Relaxed structures: Fm-3m CaO(100) on C2/c BiO2(11-1)

4 cells of CaO(100) on 1 of BiO2(11-1), with [01-1] along [1-10]; the film is strained by +0.7% and −3.4% in the plane and +1.0% along its normal. The learned potential PET-MAD placed the film on the substrate, for up to three pairs of terminations. DFT then relaxed up to 6 Å on each side of the interface, with the rest of the substrate held and the rest of the film rigid, and the same atoms of each slab alone.

The interface (20 Bi, 32 Ca and 72 O atoms), relaxed in r2SCAN+rVV10:
124
Lattice="6.6965 0 0 -3.0745 6.6709 0 0 0 51.2" pbc="T T F"
O 3.958 3.484 6.598
Bi -0.617 3.845 6.785
O -0.66 5.941 6.996
O 1.191 3.727 8.351
Bi 3.251 3.611 8.517
O 3.41 5.747 8.456
Bi 1.599 0.109 8.668
O -1.305 3.583 8.778
O 3.152 1.493 8.872
O 0.214 1.305 9.633
O -0.77 5.838 10.336
Bi 0.166 3.35 10.387
Bi 5.12 0.085 10.464
O 2.899 4.09 10.573
O 5.043 2.141 11.188
O 1.921 1.859 11.965
O 3.353 6.521 12.221
Bi 3.62 3.129 12.336
Bi -1.266 6.465 12.336
O 0.812 6.409 12.45
O -1.375 4.383 12.693
O 2.2 4.149 13.466
O 4.249 2.13 14.089
Bi 2.146 6.215 14.168
Bi 0.39 2.961 14.272
O 1.361 0.376 14.35
O 0.335 5.027 14.974
O 3.91 4.793 15.747
O 1.724 2.768 15.989
Bi 3.801 2.712 16.104
Bi -1.084 6.047 16.104
O -0.818 2.655 16.218
O 3.692 0.63 16.461
O 0.571 0.396 17.234
Bi 0.516 2.462 17.936
O -0.455 5.047 17.858
Bi 2.382 5.879 18.04
O 3.353 3.294 18.118
O 5.402 1.274 18.742
O 2.28 1.04 19.515
Bi -0.923 5.633 19.835
O 3.716 5.686 19.757
Bi 3.994 2.305 19.87
O 1.147 5.572 20.035
O -1.015 3.574 20.211
O 2.606 3.313 21.016
O 4.745 1.319 21.576
Bi 0.783 2.072 21.808
Bi 2.465 5.35 21.767
O -1.432 6.211 21.861
O 0.697 4.108 22.62
O 2.317 1.788 23.336
O 4.474 3.955 23.484
Bi 4.406 1.813 23.621
Bi -0.696 5.358 23.567
O -0.267 1.573 23.758
O 1.131 6.347 23.803
O -1.401 6.273 25.314
Bi 1.599 1.731 25.438
O 3.735 1.954 25.57
Ca 0.641 6.248 27.621
O 2.03 1.245 27.693
Ca 3.924 2.924 27.717
Ca -2.753 6.164 27.722
O 2.206 4.545 27.812
O 5.512 1.223 27.895
O -1.105 4.575 27.904
Ca 0.432 2.968 27.99
Ca 2.103 1.231 30.184
Ca 5.425 1.218 30.191
O 0.501 2.913 30.232
O 3.823 2.897 30.167
Ca -1.125 4.602 30.217
Ca 2.244 4.592 30.18
O -2.715 6.245 30.177
O 0.617 6.253 30.152
O 2.094 1.243 32.596
O 5.442 1.243 32.596
Ca 0.489 2.91 32.596
Ca 3.837 2.91 32.596
O -1.117 4.578 32.596
O 2.231 4.578 32.596
Ca -2.723 6.246 32.596
Ca 0.625 6.246 32.596
Ca 2.094 1.243 35.017
Ca 5.442 1.243 35.017
O 0.489 2.91 35.017
O 3.837 2.91 35.017
Ca -1.117 4.578 35.017
Ca 2.231 4.578 35.017
O -2.723 6.246 35.017
O 0.625 6.246 35.017
O 2.094 1.243 37.437
O 5.442 1.243 37.437
Ca 0.489 2.91 37.437
Ca 3.837 2.91 37.437
O -1.117 4.578 37.437
O 2.231 4.578 37.437
Ca -2.723 6.246 37.437
Ca 0.625 6.246 37.437
Ca 2.094 1.243 39.856
Ca 5.442 1.243 39.856
O 0.489 2.91 39.856
O 3.837 2.91 39.856
Ca -1.117 4.578 39.856
Ca 2.231 4.578 39.856
O -2.723 6.246 39.856
O 0.625 6.246 39.856
O 2.094 1.242 42.251
O 5.442 1.242 42.251
Ca 0.49 2.91 42.263
Ca 3.838 2.91 42.263
O -1.118 4.577 42.251
O 2.23 4.577 42.251
Ca -2.722 6.245 42.263
Ca 0.627 6.245 42.263
O 0.488 2.907 44.614
O 3.836 2.907 44.614
O -2.723 6.242 44.614
O 0.625 6.242 44.614
Ca 2.096 1.239 44.651
Ca 5.444 1.239 44.651
Ca -1.116 4.575 44.651
Ca 2.232 4.575 44.651

The strained slab of Fm-3m CaO(100) alone (32 Ca and 32 O atoms), relaxed in r2SCAN+rVV10:
64
Lattice="6.6965 0 0 -3.0745 6.6709 0 0 0 30.24" pbc="T T F"
O 2.115 1.278 6.729
O 5.463 1.278 6.729
Ca 0.51 2.946 6.705
Ca 3.858 2.946 6.705
O -1.096 4.614 6.729
O 2.252 4.614 6.729
Ca -2.702 6.282 6.705
Ca 0.647 6.282 6.705
Ca 2.115 1.279 9.087
Ca 5.463 1.279 9.087
O 0.509 2.947 9.077
O 3.857 2.947 9.077
Ca -1.096 4.614 9.087
Ca 2.252 4.614 9.087
O -2.702 6.282 9.077
O 0.646 6.282 9.077
O 2.115 1.28 11.491
O 5.463 1.28 11.491
Ca 0.509 2.947 11.491
Ca 3.858 2.947 11.491
O -1.096 4.615 11.491
O 2.252 4.615 11.491
Ca -2.702 6.283 11.491
Ca 0.646 6.283 11.491
Ca 2.115 1.28 13.911
Ca 5.463 1.28 13.911
O 0.509 2.947 13.911
O 3.858 2.947 13.911
Ca -1.096 4.615 13.911
Ca 2.252 4.615 13.911
O -2.702 6.283 13.911
O 0.646 6.283 13.911
O 2.115 1.28 16.331
O 5.463 1.28 16.331
Ca 0.509 2.947 16.331
Ca 3.858 2.947 16.331
O -1.096 4.615 16.331
O 2.252 4.615 16.331
Ca -2.702 6.283 16.331
Ca 0.646 6.283 16.331
Ca 2.115 1.28 18.751
Ca 5.463 1.28 18.751
O 0.509 2.947 18.751
O 3.858 2.947 18.751
Ca -1.096 4.615 18.751
Ca 2.252 4.615 18.751
O -2.702 6.283 18.751
O 0.646 6.283 18.751
O 2.114 1.279 21.145
O 5.463 1.279 21.145
O -1.097 4.614 21.145
O 2.251 4.614 21.145
Ca 0.511 2.947 21.157
Ca 3.859 2.947 21.157
Ca -2.701 6.282 21.157
Ca 0.647 6.282 21.157
Ca 2.116 1.276 23.546
Ca 5.465 1.276 23.546
O 0.509 2.944 23.509
O 3.857 2.944 23.509
Ca -1.095 4.612 23.546
Ca 2.253 4.612 23.546
O -2.702 6.279 23.509
O 0.646 6.279 23.509
